Relaxed structures from a DFT study of these cases:
- a 2-atom Mo cluster on bare Si0.5Ge0.5(100), with buckled dimers (p(2×2))
- a single Mo adatom on bare Si0.5Ge0.5(100), with buckled dimers (p(2×2))
- a 3-atom Mo cluster on bare Si0.5Ge0.5(100), with buckled dimers (p(2×2))
- a 4-atom Mo cluster on bare Si0.5Ge0.5(100), with buckled dimers (p(2×2))
- a 5-atom Mo cluster on bare Si0.5Ge0.5(100), with buckled dimers (p(2×2))
- a 6-atom Mo cluster on bare Si0.5Ge0.5(100), with buckled dimers (p(2×2))

They can include metastable forms and reference structures, such as a clean host or a free molecule. Learned potentials proposed many of the starting structures, and made any amorphous part.

A slab (Ge28H16Mo4Si28), relaxed in PBEsol with the first 32 atoms held:
76
Lattice="11.0667 0 0 0 11.0667 0 0 0 28" pbc="T T F"
H 3.598 0.842 2.015
H 9.121 0.841 2.006
H 4.704 1.916 2.021
H 10.257 1.954 2.036
H 0.807 3.582 2.037
H 6.372 3.599 2.017
H 1.93 4.685 2.029
H 7.483 4.721 2.046
H 9.133 6.326 2.044
H 3.584 6.371 2
H 4.724 7.488 2.036
H 10.237 7.505 2.044
H 0.831 9.102 2.049
H 6.342 9.119 2.042
H 1.928 10.234 2.017
H 7.467 10.225 2.018
Ge 2.767 0 2.959
Ge 8.3 0 2.959
Si 0 2.767 2.959
Ge 5.533 2.767 2.959
Ge 2.767 5.533 2.959
Si 8.3 5.533 2.959
Si 0 8.3 2.959
Si 5.533 8.3 2.959
Si 1.383 1.383 4.343
Ge 6.917 1.383 4.343
Si 4.15 4.15 4.343
Ge 9.683 4.15 4.343
Si 1.383 6.917 4.343
Si 6.917 6.917 4.343
Ge 4.15 9.683 4.343
Ge 9.683 9.683 4.343
Si 5.503 0.009 5.695
Si 2.707 2.823 5.679
Si 0.07 5.5 5.712
Ge 5.514 5.556 5.733
Si 8.29 8.247 5.661
Ge 0.036 0.034 5.764
Ge 8.319 2.77 5.794
Ge 2.764 8.265 5.764
Ge 4.062 1.373 7
Ge 9.677 6.868 7.005
Ge 6.72 9.47 7.022
Si 6.939 4.214 7.073
Si 1.438 9.715 7.087
Si 9.832 1.511 7.184
Si 1.414 4.172 7.194
Ge 4.098 6.858 7.308
Ge 8.329 10.969 8.091
Ge 5.359 2.952 8.297
Ge 0.096 8.23 8.344
Si 8.288 5.552 8.415
Si 2.777 11.052 8.446
Si 0.114 2.81 8.666
Si 5.484 8.245 8.741
Ge 2.701 5.482 8.874
Ge 6.816 1.475 9.556
Si 9.772 9.611 9.683
Si 1.558 1.36 9.923
Ge 9.736 4.352 9.92
Si 6.947 6.755 9.923
Si 4.025 9.72 9.946
Ge 4.282 4.002 10.194
Ge 1.203 7.073 10.164
Mo 9.335 1.009 10.267
Mo 7.308 10.041 10.318
Si 5.179 0.356 11.138
Si 0.398 10.715 11.099
Ge 7.877 3.238 11.192
Ge 8.72 7.845 11.219
Si 6.151 5.048 11.475
Ge 3.323 2.08 11.61
Si 10.476 6.069 11.58
Ge 2.231 8.97 11.587
Mo 7.514 0.817 12.071
Mo 9.167 10.268 12.091

A slab (Ge28H16Mo4Si28), relaxed in rev-vdW-DF2 with the first 32 atoms held:
76
Lattice="11.0667 0 0 0 11.0667 0 0 0 28" pbc="T T F"
H 3.598 0.842 2.015
H 9.121 0.841 2.006
H 4.704 1.916 2.021
H 10.257 1.954 2.036
H 0.807 3.582 2.037
H 6.372 3.599 2.017
H 1.93 4.685 2.029
H 7.483 4.721 2.046
H 9.133 6.326 2.044
H 3.584 6.371 2
H 4.724 7.488 2.036
H 10.237 7.505 2.044
H 0.831 9.102 2.049
H 6.342 9.119 2.042
H 1.928 10.234 2.017
H 7.467 10.225 2.018
Ge 2.767 0 2.959
Ge 8.3 0 2.959
Si 0 2.767 2.959
Ge 5.533 2.767 2.959
Ge 2.767 5.533 2.959
Si 8.3 5.533 2.959
Si 0 8.3 2.959
Si 5.533 8.3 2.959
Si 1.383 1.383 4.343
Ge 6.917 1.383 4.343
Si 4.15 4.15 4.343
Ge 9.683 4.15 4.343
Si 1.383 6.917 4.343
Si 6.917 6.917 4.343
Ge 4.15 9.683 4.343
Ge 9.683 9.683 4.343
Si 5.502 0.012 5.715
Si 2.709 2.821 5.698
Si 0.07 5.505 5.736
Si 8.291 8.244 5.678
Ge 0.043 0.026 5.784
Ge 8.313 2.774 5.817
Ge 5.519 5.551 5.757
Ge 2.759 8.267 5.79
Ge 4.063 1.372 7.049
Si 6.939 4.211 7.128
Ge 9.672 6.869 7.056
Ge 6.742 9.491 7.056
Si 1.435 9.713 7.145
Si 9.825 1.501 7.202
Si 1.41 4.164 7.221
Ge 4.107 6.864 7.35
Ge 8.331 10.983 8.219
Ge 5.354 2.957 8.382
Ge 0.088 8.235 8.434
Si 8.284 5.548 8.486
Si 2.777 11.048 8.516
Si 0.104 2.789 8.695
Si 5.505 8.261 8.789
Ge 2.698 5.478 8.918
Ge 6.804 1.477 9.69
Si 9.777 9.621 9.813
Si 1.55 1.363 9.996
Ge 9.74 4.33 9.999
Si 6.945 6.762 10.004
Si 4.037 9.715 10.022
Ge 4.274 4.026 10.3
Ge 1.213 7.058 10.262
Mo 9.325 1.02 10.454
Mo 7.315 10.041 10.487
Si 0.413 10.735 11.244
Si 5.155 0.337 11.285
Ge 7.878 3.258 11.361
Ge 8.717 7.822 11.366
Si 6.108 5.13 11.635
Ge 3.267 2.114 11.749
Si 10.515 6.005 11.713
Ge 2.284 8.937 11.725
Mo 7.501 0.816 12.253
Mo 9.174 10.263 12.267

A slab (Ge28H16Mo4Si28), relaxed in PBEsol with the first 32 atoms held:
76
Lattice="11.0667 0 0 0 11.0667 0 0 0 28" pbc="T T F"
H 3.598 0.842 2.015
H 9.121 0.841 2.006
H 4.704 1.916 2.021
H 10.257 1.954 2.036
H 0.807 3.582 2.037
H 6.372 3.599 2.017
H 1.93 4.685 2.029
H 7.483 4.721 2.046
H 9.133 6.326 2.044
H 3.584 6.371 2
H 4.724 7.488 2.036
H 10.237 7.505 2.044
H 0.831 9.102 2.049
H 6.342 9.119 2.042
H 1.928 10.234 2.017
H 7.467 10.225 2.018
Ge 2.767 0 2.959
Ge 8.3 0 2.959
Si 0 2.767 2.959
Ge 5.533 2.767 2.959
Ge 2.767 5.533 2.959
Si 8.3 5.533 2.959
Si 0 8.3 2.959
Si 5.533 8.3 2.959
Si 1.383 1.383 4.343
Ge 6.917 1.383 4.343
Si 4.15 4.15 4.343
Ge 9.683 4.15 4.343
Si 1.383 6.917 4.343
Si 6.917 6.917 4.343
Ge 4.15 9.683 4.343
Ge 9.683 9.683 4.343
Si 5.528 0.019 5.701
Si 2.73 2.8 5.687
Si 0.047 5.514 5.713
Ge 5.574 5.487 5.719
Ge 2.714 8.298 5.744
Si 8.293 8.283 5.677
Ge 11.054 0.05 5.751
Ge 8.349 2.729 5.812
Ge 4.112 1.39 7.038
Ge 9.658 6.874 7.033
Si 1.347 4.108 7.142
Si 6.95 4.131 7.117
Ge 4.168 6.91 7.127
Si 1.375 9.739 7.071
Ge 7.059 9.828 7.058
Si 9.772 1.413 7.256
Si 5.633 8.428 8.297
Si 2.675 0.055 8.401
Ge 5.54 2.761 8.443
Si 8.293 5.518 8.444
Ge 11.034 8.366 8.387
Ge 2.791 5.356 8.637
Ge 8.381 0.071 8.694
Si 0.079 2.734 8.667
Si 3.954 9.631 9.646
Si 6.892 6.896 9.697
Ge 1.353 6.99 9.933
Si 9.726 9.59 9.945
Si 1.538 1.331 9.986
Ge 6.871 1.493 10.031
Ge 9.476 3.99 9.991
Mo 4.342 7.19 9.989
Ge 4.133 3.867 10.122
Si 10.289 6.119 10.561
Si 0.458 10.58 11.04
Si 5.186 0.191 11.138
Si 5.942 5.117 11.228
Ge 8.712 7.834 11.293
Ge 2.003 8.827 11.499
Ge 3.284 1.976 11.651
Ge 7.701 3.286 11.656
Mo 6.198 7.578 12.02
Mo 4.406 9.13 12.018
Mo 4.115 6.581 12.291

A slab (Ge28H16Mo4Si28), relaxed in rev-vdW-DF2 with the first 32 atoms held:
76
Lattice="11.0667 0 0 0 11.0667 0 0 0 28" pbc="T T F"
H 3.598 0.842 2.015
H 9.121 0.841 2.006
H 4.704 1.916 2.021
H 10.257 1.954 2.036
H 0.807 3.582 2.037
H 6.372 3.599 2.017
H 1.93 4.685 2.029
H 7.483 4.721 2.046
H 9.133 6.326 2.044
H 3.584 6.371 2
H 4.724 7.488 2.036
H 10.237 7.505 2.044
H 0.831 9.102 2.049
H 6.342 9.119 2.042
H 1.928 10.234 2.017
H 7.467 10.225 2.018
Ge 2.767 0 2.959
Ge 8.3 0 2.959
Si 0 2.767 2.959
Ge 5.533 2.767 2.959
Ge 2.767 5.533 2.959
Si 8.3 5.533 2.959
Si 0 8.3 2.959
Si 5.533 8.3 2.959
Si 1.383 1.383 4.343
Ge 6.917 1.383 4.343
Si 4.15 4.15 4.343
Ge 9.683 4.15 4.343
Si 1.383 6.917 4.343
Si 6.917 6.917 4.343
Ge 4.15 9.683 4.343
Ge 9.683 9.683 4.343
Si 5.525 0.024 5.728
Si 2.732 2.799 5.698
Si 0.044 5.521 5.732
Ge 5.574 5.483 5.732
Si 8.296 8.28 5.696
Ge 11.054 0.049 5.788
Ge 8.346 2.73 5.841
Ge 2.706 8.301 5.756
Ge 4.107 1.397 7.087
Ge 9.67 6.888 7.088
Si 1.374 9.717 7.12
Ge 7.072 9.834 7.096
Si 1.334 4.096 7.155
Si 6.938 4.135 7.155
Ge 4.164 6.915 7.153
Si 9.761 1.414 7.313
Si 5.642 8.41 8.34
Si 2.683 0.031 8.454
Ge 5.521 2.792 8.528
Si 8.278 5.517 8.488
Ge 11.032 8.367 8.507
Si 0.101 2.72 8.715
Ge 2.731 5.404 8.661
Ge 8.39 0.053 8.79
Si 4.02 9.646 9.698
Si 6.909 6.93 9.776
Ge 9.548 4.07 10.043
Si 1.485 1.244 10.066
Ge 6.884 1.524 10.127
Ge 1.458 7.094 10.122
Mo 4.321 7.189 10.093
Si 9.816 9.668 10.11
Ge 4.085 3.946 10.197
Si 10.403 6.177 10.743
Si 5.167 0.241 11.272
Si 5.952 5.121 11.365
Ge 8.74 7.88 11.418
Si 0.225 10.857 11.543
Ge 3.192 2.038 11.756
Ge 7.79 3.305 11.788
Ge 1.894 9.033 11.76
Mo 6.195 7.575 12.113
Mo 4.357 9.167 12.096
Mo 4.104 6.58 12.419

A slab (Ge28H16Mo5Si28), relaxed in r2SCAN+rVV10 with the first 32 atoms held:
77
Lattice="11.0667 0 0 0 11.0667 0 0 0 28" pbc="T T F"
H 3.598 0.842 2.015
H 9.121 0.841 2.006
H 4.704 1.916 2.021
H 10.257 1.954 2.036
H 0.807 3.582 2.037
H 6.372 3.599 2.017
H 1.93 4.685 2.029
H 7.483 4.721 2.046
H 9.133 6.326 2.044
H 3.584 6.371 2
H 4.724 7.488 2.036
H 10.237 7.505 2.044
H 0.831 9.102 2.049
H 6.342 9.119 2.042
H 1.928 10.234 2.017
H 7.467 10.225 2.018
Ge 2.767 0 2.959
Ge 8.3 0 2.959
Si 0 2.767 2.959
Ge 5.533 2.767 2.959
Ge 2.767 5.533 2.959
Si 8.3 5.533 2.959
Si 0 8.3 2.959
Si 5.533 8.3 2.959
Si 1.383 1.383 4.343
Ge 6.917 1.383 4.343
Si 4.15 4.15 4.343
Ge 9.683 4.15 4.343
Si 1.383 6.917 4.343
Si 6.917 6.917 4.343
Ge 4.15 9.683 4.343
Ge 9.683 9.683 4.343
Si 5.508 0.052 5.7
Si 2.728 2.805 5.684
Si 0.052 5.514 5.707
Ge 5.572 5.481 5.717
Si 8.291 8.276 5.665
Ge 0.001 0.038 5.771
Ge 8.333 2.728 5.819
Ge 2.731 8.285 5.751
Ge 9.659 6.872 7.003
Ge 7.018 9.802 7.002
Ge 4.112 1.439 7.069
Si 1.345 4.096 7.13
Si 6.939 4.139 7.126
Si 1.379 9.698 7.098
Ge 4.135 6.83 7.155
Si 9.772 1.418 7.256
Si 5.436 8.554 8.214
Si 2.693 0.051 8.406
Si 8.393 5.435 8.389
Ge 11.05 8.283 8.409
Ge 5.528 2.809 8.519
Ge 8.356 0.026 8.653
Si 0.054 2.766 8.678
Ge 2.678 5.423 8.664
Si 3.935 9.63 9.678
Si 7.165 6.729 9.848
Si 1.509 1.358 9.968
Ge 9.626 4.173 9.985
Ge 1.121 6.814 10.009
Si 9.623 9.469 9.966
Ge 6.856 1.44 10.052
Mo 4.636 7.067 10.129
Ge 4.084 4.011 10.18
Mo 6.566 9.119 10.328
Si 0.599 10.38 10.667
Si 5.027 0.269 11.171
Si 6.192 4.963 11.277
Ge 2.17 8.634 11.331
Si 10.619 5.806 11.538
Ge 8.902 7.692 11.527
Ge 3.222 2.102 11.639
Ge 7.937 3.163 11.608
Mo 4.625 9.004 12.032
Mo 4.306 6.174 12.217
Mo 6.393 7.497 12.291

A slab (Ge28H16Mo5Si28), relaxed in r2SCAN+rVV10 with the first 32 atoms held:
77
Lattice="11.0667 0 0 0 11.0667 0 0 0 28" pbc="T T F"
H 3.598 0.842 2.015
H 9.121 0.841 2.006
H 4.704 1.916 2.021
H 10.257 1.954 2.036
H 0.807 3.582 2.037
H 6.372 3.599 2.017
H 1.93 4.685 2.029
H 7.483 4.721 2.046
H 9.133 6.326 2.044
H 3.584 6.371 2
H 4.724 7.488 2.036
H 10.237 7.505 2.044
H 0.831 9.102 2.049
H 6.342 9.119 2.042
H 1.928 10.234 2.017
H 7.467 10.225 2.018
Ge 2.767 0 2.959
Ge 8.3 0 2.959
Si 0 2.767 2.959
Ge 5.533 2.767 2.959
Ge 2.767 5.533 2.959
Si 8.3 5.533 2.959
Si 0 8.3 2.959
Si 5.533 8.3 2.959
Si 1.383 1.383 4.343
Ge 6.917 1.383 4.343
Si 4.15 4.15 4.343
Ge 9.683 4.15 4.343
Si 1.383 6.917 4.343
Si 6.917 6.917 4.343
Ge 4.15 9.683 4.343
Ge 9.683 9.683 4.343
Si 5.507 0.053 5.7
Si 2.728 2.804 5.684
Si 0.052 5.514 5.706
Ge 5.571 5.482 5.718
Ge 2.732 8.285 5.75
Si 8.29 8.277 5.664
Ge 0.001 0.038 5.771
Ge 8.333 2.728 5.818
Ge 9.658 6.873 7.001
Ge 7.016 9.802 7.001
Ge 4.114 1.44 7.071
Si 1.345 4.096 7.128
Si 6.938 4.138 7.126
Si 1.381 9.698 7.096
Ge 4.135 6.832 7.157
Si 9.772 1.418 7.256
Si 5.441 8.552 8.222
Si 2.694 0.049 8.407
Si 8.392 5.436 8.386
Ge 11.051 8.284 8.406
Ge 5.528 2.812 8.522
Ge 8.354 0.027 8.65
Si 0.054 2.766 8.676
Ge 2.675 5.42 8.664
Si 3.935 9.629 9.683
Si 7.164 6.726 9.848
Si 1.512 1.359 9.968
Ge 9.625 4.174 9.982
Ge 1.115 6.81 10.007
Si 9.628 9.474 9.961
Ge 6.858 1.441 10.053
Mo 4.638 7.065 10.134
Ge 4.08 4.011 10.183
Mo 6.567 9.115 10.342
Si 0.605 10.381 10.665
Si 5.032 0.264 11.171
Si 6.198 4.962 11.28
Ge 2.169 8.628 11.33
Si 10.611 5.808 11.541
Ge 8.894 7.705 11.519
Ge 3.225 2.097 11.642
Ge 7.942 3.161 11.608
Mo 4.623 8.999 12.04
Mo 4.302 6.163 12.212
Mo 6.389 7.499 12.299

A slab (Ge28H16Mo5Si28), relaxed in r2SCAN+rVV10 with the first 32 atoms held:
77
Lattice="11.0667 0 0 0 11.0667 0 0 0 28" pbc="T T F"
H 3.598 0.842 2.015
H 9.121 0.841 2.006
H 4.704 1.916 2.021
H 10.257 1.954 2.036
H 0.807 3.582 2.037
H 6.372 3.599 2.017
H 1.93 4.685 2.029
H 7.483 4.721 2.046
H 9.133 6.326 2.044
H 3.584 6.371 2
H 4.724 7.488 2.036
H 10.237 7.505 2.044
H 0.831 9.102 2.049
H 6.342 9.119 2.042
H 1.928 10.234 2.017
H 7.467 10.225 2.018
Ge 2.767 0 2.959
Ge 8.3 0 2.959
Si 0 2.767 2.959
Ge 5.533 2.767 2.959
Ge 2.767 5.533 2.959
Si 8.3 5.533 2.959
Si 0 8.3 2.959
Si 5.533 8.3 2.959
Si 1.383 1.383 4.343
Ge 6.917 1.383 4.343
Si 4.15 4.15 4.343
Ge 9.683 4.15 4.343
Si 1.383 6.917 4.343
Si 6.917 6.917 4.343
Ge 4.15 9.683 4.343
Ge 9.683 9.683 4.343
Si 5.514 0.012 5.715
Si 2.71 2.816 5.711
Si 0.083 5.477 5.686
Ge 5.513 5.552 5.731
Ge 2.76 8.286 5.729
Si 8.278 8.281 5.676
Ge 11.059 0.061 5.769
Ge 8.326 2.736 5.773
Ge 9.698 6.842 6.949
Si 6.91 4.141 7.037
Si 1.432 9.729 7.04
Ge 4.078 1.38 7.059
Ge 6.887 9.662 7.086
Si 9.736 1.459 7.24
Si 1.353 4.144 7.212
Ge 4.107 6.919 7.253
Si 8.372 5.41 8.298
Ge 0.125 8.209 8.26
Ge 5.441 2.885 8.412
Si 2.693 0.007 8.467
Ge 8.335 11.033 8.495
Si 5.557 8.328 8.567
Si 0.016 2.783 8.695
Ge 2.703 5.526 8.738
Si 7.093 6.784 9.595
Si 9.85 9.502 9.627
Ge 6.846 1.524 9.873
Si 4.116 9.824 9.887
Si 1.408 1.31 9.98
Ge 9.537 4.22 10.043
Ge 4.179 4.12 10.126
Ge 1.294 7.104 10.106
Si 4.71 0.793 11.035
Ge 8.618 7.987 11.125
Si 5.937 5.421 11.235
Si 10.371 6.217 11.181
Mo 5.699 8.077 11.209
Si 0.134 10.732 11.189
Mo 8.536 10.898 11.235
Ge 2.965 2.433 11.584
Ge 7.655 3.447 11.609
Ge 2.081 9.035 11.574
Mo 6.761 1.037 12.35
Mo 4.43 9.806 12.325
Mo 7.067 9.553 12.551

A slab (Ge28H16Mo5Si28, net moment 2 μB), relaxed in r2SCAN+rVV10 with the first 32 atoms held:
77
Lattice="11.0667 0 0 0 11.0667 0 0 0 28" pbc="T T F"
H 3.598 0.842 2.015
H 9.121 0.841 2.006
H 4.704 1.916 2.021
H 10.257 1.954 2.036
H 0.807 3.582 2.037
H 6.372 3.599 2.017
H 1.93 4.685 2.029
H 7.483 4.721 2.046
H 9.133 6.326 2.044
H 3.584 6.371 2
H 4.724 7.488 2.036
H 10.237 7.505 2.044
H 0.831 9.102 2.049
H 6.342 9.119 2.042
H 1.928 10.234 2.017
H 7.467 10.225 2.018
Ge 2.767 0 2.959
Ge 8.3 0 2.959
Si 0 2.767 2.959
Ge 5.533 2.767 2.959
Ge 2.767 5.533 2.959
Si 8.3 5.533 2.959
Si 0 8.3 2.959
Si 5.533 8.3 2.959
Si 1.383 1.383 4.343
Ge 6.917 1.383 4.343
Si 4.15 4.15 4.343
Ge 9.683 4.15 4.343
Si 1.383 6.917 4.343
Si 6.917 6.917 4.343
Ge 4.15 9.683 4.343
Ge 9.683 9.683 4.343
Si 8.316 8.263 5.648
Si 5.512 0.037 5.692
Si 2.727 2.801 5.689
Si 0.051 5.505 5.705
Ge 5.562 5.493 5.726
Ge 2.705 8.321 5.747
Ge 11.048 0.057 5.776
Ge 8.33 2.732 5.815
Ge 9.668 6.863 7.01
Ge 7.031 9.777 6.975
Ge 4.109 1.407 7.058
Si 1.323 4.08 7.142
Si 6.927 4.13 7.121
Ge 4.104 6.876 7.143
Si 1.349 9.717 7.105
Si 9.748 1.43 7.285
Si 5.698 8.335 8.258
Si 2.691 0.042 8.409
Si 8.358 5.443 8.39
Ge 11.034 8.29 8.405
Ge 5.529 2.771 8.498
Ge 2.669 5.458 8.622
Si 0.037 2.774 8.713
Ge 8.339 11.064 8.661
Si 6.989 6.788 9.684
Si 3.966 9.633 9.685
Si 1.51 1.321 9.976
Ge 9.596 4.213 10.019
Ge 1.159 6.881 10.012
Si 9.686 9.507 9.954
Ge 6.834 1.413 10.074
Ge 4.103 4.028 10.104
Mo 4.487 7.171 10.091
Mo 6.487 9.305 10.405
Si 0.489 10.505 11.005
Si 4.953 0.279 11.226
Si 6.177 4.832 11.282
Ge 8.78 7.705 11.376
Ge 2.134 8.727 11.386
Si 10.585 5.904 11.544
Ge 3.2 2.17 11.633
Ge 7.956 3.11 11.638
Mo 6.292 7.283 12.088
Mo 4.606 8.959 12.057
Mo 4.22 5.98 12.241

A slab (Ge28H16Mo5Si28), relaxed in r2SCAN+rVV10 with the first 32 atoms held:
77
Lattice="11.0667 0 0 0 11.0667 0 0 0 28" pbc="T T F"
H 3.598 0.842 2.015
H 9.121 0.841 2.006
H 4.704 1.916 2.021
H 10.257 1.954 2.036
H 0.807 3.582 2.037
H 6.372 3.599 2.017
H 1.93 4.685 2.029
H 7.483 4.721 2.046
H 9.133 6.326 2.044
H 3.584 6.371 2
H 4.724 7.488 2.036
H 10.237 7.505 2.044
H 0.831 9.102 2.049
H 6.342 9.119 2.042
H 1.928 10.234 2.017
H 7.467 10.225 2.018
Ge 2.767 0 2.959
Ge 8.3 0 2.959
Si 0 2.767 2.959
Ge 5.533 2.767 2.959
Ge 2.767 5.533 2.959
Si 8.3 5.533 2.959
Si 0 8.3 2.959
Si 5.533 8.3 2.959
Si 1.383 1.383 4.343
Ge 6.917 1.383 4.343
Si 4.15 4.15 4.343
Ge 9.683 4.15 4.343
Si 1.383 6.917 4.343
Si 6.917 6.917 4.343
Ge 4.15 9.683 4.343
Ge 9.683 9.683 4.343
Si 5.486 0.032 5.712
Ge 11.023 0.086 5.725
Si 2.764 2.803 5.659
Si 0.058 5.526 5.745
Ge 5.553 5.473 5.745
Si 8.327 8.242 5.691
Ge 2.724 8.299 5.708
Ge 8.296 2.778 5.834
Ge 6.866 9.63 6.974
Si 1.359 9.75 6.975
Ge 4.114 1.459 7.09
Si 1.435 4.119 7.09
Ge 4.158 6.933 7.143
Si 9.795 1.508 7.23
Si 6.88 4.108 7.245
Ge 9.659 6.819 7.162
Si 6.429 7.456 8.207
Si 2.683 0.018 8.301
Ge 8.198 0.093 8.381
Ge 11.005 8.474 8.364
Si 0.177 2.829 8.637
Si 8.116 5.561 8.616
Ge 5.416 2.82 8.714
Ge 2.858 5.277 8.725
Si 4.123 9.645 9.384
Mo 4.358 7.245 9.695
Mo 6.649 9.391 9.741
Si 9.463 9.616 9.766
Si 1.427 1.185 9.891
Ge 9.709 4.126 9.999
Ge 1.548 7.918 10.099
Ge 6.841 1.257 10.171
Si 6.475 6.137 10.383
Ge 4.598 4.452 10.546
Si 10.435 0.377 10.909
Mo 2.334 5.812 11.132
Si 10.886 6.044 11.102
Ge 8.679 7.712 11.194
Si 5.109 10.635 11.371
Ge 8.835 2.205 11.631
Mo 3.182 9.017 11.596
Mo 6.21 8.249 11.736
Ge 3.096 1.035 11.96
Ge 1.199 10.414 12.012
Si 4.162 6.89 12.341

A slab (Ge28H16Mo5Si28), relaxed in PBEsol with the first 32 atoms held:
77
Lattice="11.0667 0 0 0 11.0667 0 0 0 28" pbc="T T F"
H 3.598 0.842 2.015
H 9.121 0.841 2.006
H 4.704 1.916 2.021
H 10.257 1.954 2.036
H 0.807 3.582 2.037
H 6.372 3.599 2.017
H 1.93 4.685 2.029
H 7.483 4.721 2.046
H 9.133 6.326 2.044
H 3.584 6.371 2
H 4.724 7.488 2.036
H 10.237 7.505 2.044
H 0.831 9.102 2.049
H 6.342 9.119 2.042
H 1.928 10.234 2.017
H 7.467 10.225 2.018
Ge 2.767 0 2.959
Ge 8.3 0 2.959
Si 0 2.767 2.959
Ge 5.533 2.767 2.959
Ge 2.767 5.533 2.959
Si 8.3 5.533 2.959
Si 0 8.3 2.959
Si 5.533 8.3 2.959
Si 1.383 1.383 4.343
Ge 6.917 1.383 4.343
Si 4.15 4.15 4.343
Ge 9.683 4.15 4.343
Si 1.383 6.917 4.343
Si 6.917 6.917 4.343
Ge 4.15 9.683 4.343
Ge 9.683 9.683 4.343
Si 5.512 0.015 5.716
Si 2.705 2.821 5.71
Si 0.089 5.473 5.684
Ge 5.504 5.56 5.729
Ge 2.758 8.286 5.734
Si 8.277 8.28 5.674
Ge 11.058 0.068 5.772
Ge 8.327 2.736 5.779
Ge 9.704 6.843 6.946
Si 6.91 4.155 7.03
Si 1.442 9.746 7.044
Ge 4.078 1.388 7.064
Ge 6.883 9.656 7.081
Si 1.35 4.143 7.216
Si 9.743 1.467 7.25
Ge 4.096 6.912 7.266
Si 8.39 5.4 8.296
Ge 0.15 8.198 8.256
Ge 5.444 2.905 8.413
Si 2.702 0.016 8.484
Ge 8.349 11.018 8.484
Si 5.556 8.322 8.566
Si 0.018 2.788 8.709
Ge 2.691 5.516 8.761
Si 7.104 6.779 9.586
Si 9.863 9.486 9.627
Ge 6.871 1.515 9.838
Si 4.074 9.748 9.884
Si 1.404 1.305 9.994
Ge 9.52 4.209 10.066
Ge 1.289 7.112 10.144
Ge 4.182 4.11 10.158
Si 4.714 0.791 10.925
Ge 8.585 8.018 11.142
Si 5.937 5.447 11.236
Si 10.321 6.25 11.167
Mo 5.712 8.075 11.172
Si 0.111 10.736 11.19
Mo 8.536 10.895 11.193
Ge 2.98 2.39 11.616
Ge 7.609 3.449 11.627
Ge 2.083 9.075 11.593
Mo 6.729 1.026 12.301
Mo 4.475 9.855 12.289
Mo 7.038 9.581 12.539

A slab (Ge28H16Mo5Si28), relaxed in rev-vdW-DF2 with the first 32 atoms held:
77
Lattice="11.0667 0 0 0 11.0667 0 0 0 28" pbc="T T F"
H 3.598 0.842 2.015
H 9.121 0.841 2.006
H 4.704 1.916 2.021
H 10.257 1.954 2.036
H 0.807 3.582 2.037
H 6.372 3.599 2.017
H 1.93 4.685 2.029
H 7.483 4.721 2.046
H 9.133 6.326 2.044
H 3.584 6.371 2
H 4.724 7.488 2.036
H 10.237 7.505 2.044
H 0.831 9.102 2.049
H 6.342 9.119 2.042
H 1.928 10.234 2.017
H 7.467 10.225 2.018
Ge 2.767 0 2.959
Ge 8.3 0 2.959
Si 0 2.767 2.959
Ge 5.533 2.767 2.959
Ge 2.767 5.533 2.959
Si 8.3 5.533 2.959
Si 0 8.3 2.959
Si 5.533 8.3 2.959
Si 1.383 1.383 4.343
Ge 6.917 1.383 4.343
Si 4.15 4.15 4.343
Ge 9.683 4.15 4.343
Si 1.383 6.917 4.343
Si 6.917 6.917 4.343
Ge 4.15 9.683 4.343
Ge 9.683 9.683 4.343
Si 5.512 0.014 5.738
Si 2.709 2.816 5.724
Si 0.09 5.476 5.702
Si 8.275 8.276 5.692
Ge 11.062 0.066 5.798
Ge 8.326 2.736 5.805
Ge 5.51 5.557 5.752
Ge 2.756 8.287 5.756
Ge 9.697 6.837 6.984
Ge 4.075 1.381 7.106
Si 6.909 4.151 7.079
Si 1.438 9.737 7.092
Ge 6.883 9.654 7.122
Si 1.352 4.138 7.237
Si 9.739 1.462 7.29
Ge 4.105 6.921 7.308
Ge 0.14 8.195 8.323
Si 8.376 5.405 8.357
Si 2.694 0.009 8.543
Ge 5.433 2.908 8.481
Si 5.56 8.333 8.639
Ge 8.348 11.015 8.554
Si 0.022 2.782 8.742
Ge 2.695 5.513 8.803
Si 7.102 6.782 9.673
Si 9.867 9.492 9.716
Ge 6.852 1.519 9.947
Si 4.101 9.805 9.979
Si 1.398 1.313 10.055
Ge 9.539 4.208 10.124
Ge 4.17 4.122 10.248
Ge 1.297 7.097 10.221
Si 4.705 0.813 11.114
Ge 8.619 7.989 11.248
Si 5.933 5.456 11.348
Si 10.37 6.199 11.314
Mo 5.706 8.088 11.28
Si 0.111 10.756 11.288
Mo 8.529 10.903 11.306
Ge 2.92 2.432 11.732
Ge 2.065 9.057 11.722
Ge 7.648 3.469 11.757
Mo 6.759 1.045 12.447
Mo 4.455 9.83 12.422
Mo 7.054 9.566 12.667
